Relaxed structures: R-3m Al4C3(0001) on R-3m GeSb2Te4(0001)

7 cells of Al4C3(0001) on 4 of GeSb2Te4(0001), with [5-4-10] along [1-210]; the film is strained by −3.3% and −3.3% in the plane and +0.7% along its normal. The learned potential PET-MAD placed the film on the substrate, for up to three pairs of terminations. DFT then relaxed up to 6 Å on each side of the interface, with the rest of the substrate held and the rest of the film rigid, and the same atoms of each slab alone.

The interface (84 Al, 63 C, 8 Ge, 16 Sb and 32 Te atoms), relaxed in r2SCAN+rVV10:
203
Lattice="8.5197 0 0 -4.2598 7.3783 0 0 0 64" pbc="T T F"
Te 0.002 2.46 6.64
Te 4.262 2.46 6.64
Te -2.128 6.149 6.64
Te 2.132 6.149 6.64
Sb 2.136 1.232 8.339
Sb 6.395 1.232 8.339
Sb 0.006 4.921 8.339
Sb 4.265 4.921 8.339
Te 0.001 0.002 10.35
Te 4.261 0.002 10.35
Te -2.129 3.692 10.35
Te 2.131 3.692 10.35
Ge 0 2.459 12.006
Ge 4.26 2.459 12.006
Ge -2.13 6.149 12.006
Ge 2.13 6.149 12.006
Te 2.13 1.23 13.695
Te 6.39 1.23 13.695
Te 0 4.919 13.695
Te 4.26 4.919 13.695
Sb 0 0 15.704
Sb 4.26 0 15.704
Sb -2.13 3.689 15.704
Sb 2.13 3.689 15.704
Te 0 2.459 17.403
Te 4.26 2.459 17.403
Te -2.13 6.149 17.403
Te 2.13 6.149 17.403
Te 2.13 1.23 20.359
Te 6.39 1.23 20.359
Te 0 4.919 20.359
Te 4.26 4.919 20.359
Sb 0 0 22.059
Sb 4.26 0 22.059
Sb -2.13 3.689 22.059
Sb 2.13 3.689 22.059
Te 0 2.459 24.067
Te 4.26 2.459 24.067
Te -2.13 6.149 24.067
Te 2.13 6.149 24.067
Ge 2.13 1.23 25.756
Ge 6.39 1.23 25.756
Ge 0 4.919 25.756
Ge 4.26 4.919 25.756
Te 4.254 0 27.431
Te -2.092 3.696 27.43
Te 2.147 3.68 27.42
Te 4.275 7.344 27.434
Sb -0.016 2.485 29.4
Sb 4.235 2.452 29.392
Sb 2.135 6.149 29.413
Sb -2.145 6.16 29.393
Te 2.189 1.249 31.116
Te 6.417 1.22 31.119
Te 0.019 4.861 31.122
Te 4.237 4.922 31.119
Al -0.3 0.906 34.238
Al 2.739 1.956 34.201
Al 5.791 3.014 34.241
Al 0.312 4.079 34.194
Al 3.363 5.12 34.199
Al 0.921 7.234 34.24
Al -2.122 6.178 34.266
C 1.52 0.553 34.548
C 4.564 1.612 34.526
C -0.902 2.668 34.524
C 2.136 3.717 34.508
C 5.184 4.768 34.549
C -0.298 5.832 34.547
C 2.746 6.873 34.526
Al 2.134 3.717 36.443
Al 1.525 0.557 36.471
Al 4.563 1.609 36.457
Al -0.904 2.667 36.456
Al 5.176 4.769 36.471
Al -0.296 5.824 36.47
Al 2.746 6.873 36.457
C -0.301 0.907 37.472
C 2.742 1.962 37.47
C 5.786 3.012 37.471
C 0.311 4.067 37.47
C 3.35 5.12 37.471
C -2.125 6.176 37.48
C 0.919 7.231 37.472
Al 3.353 0.203 38.471
Al 6.394 1.257 38.468
Al 0.918 2.315 38.469
Al 3.956 3.363 38.469
Al -1.517 4.418 38.471
Al 1.529 5.471 38.469
Al 4.568 6.529 38.471
C 3.352 0.203 40.383
C 6.394 1.257 40.383
C 0.917 2.311 40.383
C 3.96 3.365 40.383
C -1.517 4.419 40.383
C 1.526 5.473 40.383
C 4.569 6.527 40.383
Al -0.299 0.906 40.738
Al 2.743 1.96 40.738
Al 5.786 3.014 40.738
Al 0.309 4.068 40.738
Al 3.352 5.122 40.738
Al -2.125 6.176 40.738
Al 0.918 7.23 40.738
Al 3.351 0.203 42.563
Al 6.393 1.257 42.563
Al 0.916 2.311 42.563
Al 3.959 3.365 42.563
Al -1.518 4.419 42.563
Al 1.525 5.473 42.563
Al 4.568 6.527 42.563
C -0.301 0.906 42.919
C 2.742 1.96 42.919
C 5.785 3.014 42.919
C 0.308 4.068 42.919
C 3.35 5.122 42.919
C -2.126 6.176 42.919
C 0.916 7.23 42.919
Al -0.299 0.905 44.829
Al 2.744 1.959 44.829
Al 5.787 3.013 44.829
Al 0.31 4.067 44.829
Al 3.353 5.121 44.829
Al -2.124 6.175 44.829
Al 0.918 7.229 44.829
C 3.353 0.202 45.83
C 6.395 1.256 45.83
C 0.918 2.311 45.83
C 3.961 3.365 45.83
C -1.516 4.419 45.83
C 1.527 5.473 45.83
C 4.57 6.527 45.83
Al 1.527 0.554 46.831
Al 4.569 1.608 46.831
Al -0.907 2.662 46.831
Al 2.135 3.716 46.831
Al 5.178 4.77 46.831
Al -0.299 5.824 46.831
Al 2.744 6.878 46.831
C 1.526 0.554 48.741
C 4.569 1.608 48.741
C -0.908 2.663 48.741
C 2.134 3.716 48.741
C 5.177 4.771 48.741
C -0.3 5.825 48.741
C 2.743 6.879 48.741
Al 3.352 0.203 49.096
Al 6.394 1.257 49.096
Al 0.918 2.311 49.096
Al 3.96 3.365 49.096
Al -1.517 4.419 49.096
Al 1.526 5.473 49.096
Al 4.569 6.527 49.096
Al 1.525 0.555 50.921
Al 4.568 1.609 50.921
Al -0.909 2.663 50.921
Al 2.133 3.717 50.921
Al 5.176 4.771 50.921
Al -0.301 5.825 50.921
Al 2.742 6.879 50.921
C 3.35 0.203 51.277
C 6.393 1.257 51.277
C 0.916 2.311 51.277
C 3.959 3.365 51.277
C -1.518 4.419 51.277
C 1.525 5.473 51.277
C 4.568 6.527 51.277
Al 3.352 0.197 53.185
Al 6.395 1.251 53.185
Al 0.918 2.305 53.185
Al 3.961 3.359 53.185
Al -1.516 4.413 53.185
Al 1.527 5.467 53.185
Al 4.57 6.521 53.185
C 1.526 0.548 54.171
C 4.568 1.603 54.171
C -0.908 2.656 54.171
C 2.134 3.711 54.171
C 5.177 4.765 54.171
C -0.3 5.819 54.171
C 2.743 6.873 54.171
Al -0.297 0.9 55.194
Al 2.745 1.954 55.194
Al 5.788 3.009 55.194
Al 0.311 4.063 55.194
Al 3.354 5.117 55.194
Al -2.123 6.171 55.194
Al 0.92 7.225 55.194
C -0.302 0.9 57.125
C 2.741 1.954 57.125
C 5.784 3.008 57.125
C 0.307 4.062 57.125
C 3.35 5.116 57.125
C -2.127 6.17 57.125
C 0.915 7.224 57.125
Al 1.524 0.549 57.417
Al 4.567 1.603 57.417
Al -0.91 2.657 57.417
Al 2.133 3.711 57.417
Al 5.175 4.765 57.417
Al -0.302 5.819 57.417
Al 2.741 6.873 57.417

The strained slab of R-3m Al4C3(0001) alone (84 Al and 63 C atoms), relaxed in r2SCAN+rVV10:
147
Lattice="8.5197 0 0 -4.2598 7.3783 0 0 0 38.4" pbc="T T F"
Al -0.298 0.908 7.629
Al 2.744 1.962 7.629
Al 5.787 3.016 7.629
Al 0.31 4.07 7.629
Al 3.353 5.124 7.629
Al -2.124 6.178 7.629
Al 0.919 7.232 7.629
C 1.527 0.556 7.901
C 4.57 1.61 7.901
C -0.907 2.664 7.901
C 2.136 3.718 7.901
C 5.178 4.772 7.901
C -0.299 5.826 7.901
C 2.744 6.88 7.901
Al 1.528 0.556 9.833
Al 4.57 1.61 9.833
Al -0.907 2.664 9.833
Al 2.136 3.718 9.833
Al 5.179 4.772 9.833
Al -0.298 5.826 9.833
Al 2.744 6.88 9.833
C -0.298 0.907 10.841
C 2.744 1.962 10.841
C 5.787 3.015 10.841
C 0.31 4.07 10.841
C 3.353 5.124 10.841
C -2.124 6.178 10.841
C 0.919 7.232 10.841
Al 3.353 0.205 11.844
Al 6.396 1.259 11.844
Al 0.919 2.313 11.844
Al 3.961 3.367 11.844
Al -1.516 4.421 11.844
Al 1.527 5.475 11.844
Al 4.57 6.529 11.844
C 3.353 0.205 13.755
C 6.395 1.259 13.755
C 0.919 2.313 13.755
C 3.961 3.368 13.755
C -1.516 4.421 13.755
C 1.527 5.476 13.755
C 4.57 6.53 13.755
Al -0.298 0.908 14.111
Al 2.744 1.962 14.111
Al 5.787 3.016 14.111
Al 0.31 4.07 14.111
Al 3.353 5.124 14.111
Al -2.124 6.178 14.111
Al 0.919 7.232 14.111
Al 3.352 0.206 15.936
Al 6.394 1.26 15.936
Al 0.918 2.314 15.936
Al 3.96 3.368 15.936
Al -1.517 4.422 15.936
Al 1.526 5.476 15.936
Al 4.569 6.53 15.936
C -0.299 0.908 16.292
C 2.743 1.962 16.292
C 5.786 3.016 16.292
C 0.309 4.07 16.292
C 3.352 5.124 16.292
C -2.125 6.178 16.292
C 0.918 7.232 16.292
Al -0.297 0.907 18.202
Al 2.745 1.962 18.202
Al 5.788 3.015 18.202
Al 0.311 4.07 18.202
Al 3.354 5.124 18.202
Al -2.123 6.178 18.202
Al 0.92 7.232 18.202
C 3.354 0.205 19.203
C 6.396 1.259 19.203
C 0.919 2.313 19.203
C 3.962 3.367 19.203
C -1.515 4.421 19.203
C 1.528 5.475 19.203
C 4.571 6.529 19.203
Al 1.528 0.556 20.204
Al 4.571 1.61 20.204
Al -0.906 2.664 20.204
Al 2.136 3.718 20.204
Al 5.179 4.772 20.204
Al -0.298 5.826 20.204
Al 2.745 6.88 20.204
C 1.527 0.557 22.113
C 4.57 1.611 22.113
C -0.907 2.665 22.113
C 2.136 3.719 22.113
C 5.178 4.773 22.113
C -0.299 5.827 22.113
C 2.744 6.881 22.113
Al 3.353 0.205 22.469
Al 6.396 1.259 22.469
Al 0.919 2.313 22.469
Al 3.961 3.368 22.469
Al -1.515 4.421 22.469
Al 1.527 5.476 22.469
Al 4.57 6.53 22.469
Al 1.526 0.557 24.294
Al 4.569 1.611 24.294
Al -0.908 2.665 24.294
Al 2.135 3.719 24.294
Al 5.177 4.773 24.294
Al -0.299 5.827 24.294
Al 2.743 6.881 24.294
C 3.352 0.205 24.65
C 6.394 1.26 24.65
C 0.918 2.314 24.65
C 3.96 3.368 24.65
C -1.517 4.422 24.65
C 1.526 5.476 24.65
C 4.569 6.53 24.65
Al 3.354 0.199 26.558
Al 6.396 1.253 26.558
Al 0.919 2.307 26.558
Al 3.962 3.361 26.558
Al -1.515 4.415 26.558
Al 1.528 5.469 26.558
Al 4.571 6.523 26.558
C 1.527 0.551 27.544
C 4.57 1.605 27.544
C -0.907 2.659 27.544
C 2.135 3.713 27.544
C 5.178 4.767 27.544
C -0.299 5.821 27.544
C 2.744 6.875 27.544
Al -0.296 0.903 28.567
Al 2.746 1.957 28.567
Al 5.789 3.011 28.567
Al 0.312 4.065 28.567
Al 3.355 5.119 28.567
Al -2.122 6.173 28.567
Al 0.921 7.227 28.567
C -0.3 0.902 30.498
C 2.742 1.956 30.498
C 5.785 3.01 30.498
C 0.308 4.064 30.498
C 3.351 5.118 30.498
C -2.126 6.172 30.498
C 0.917 7.226 30.498
Al 1.525 0.551 30.789
Al 4.568 1.605 30.789
Al -0.909 2.659 30.789
Al 2.134 3.713 30.789
Al 5.177 4.767 30.789
Al -0.3 5.822 30.789
Al 2.742 6.875 30.789
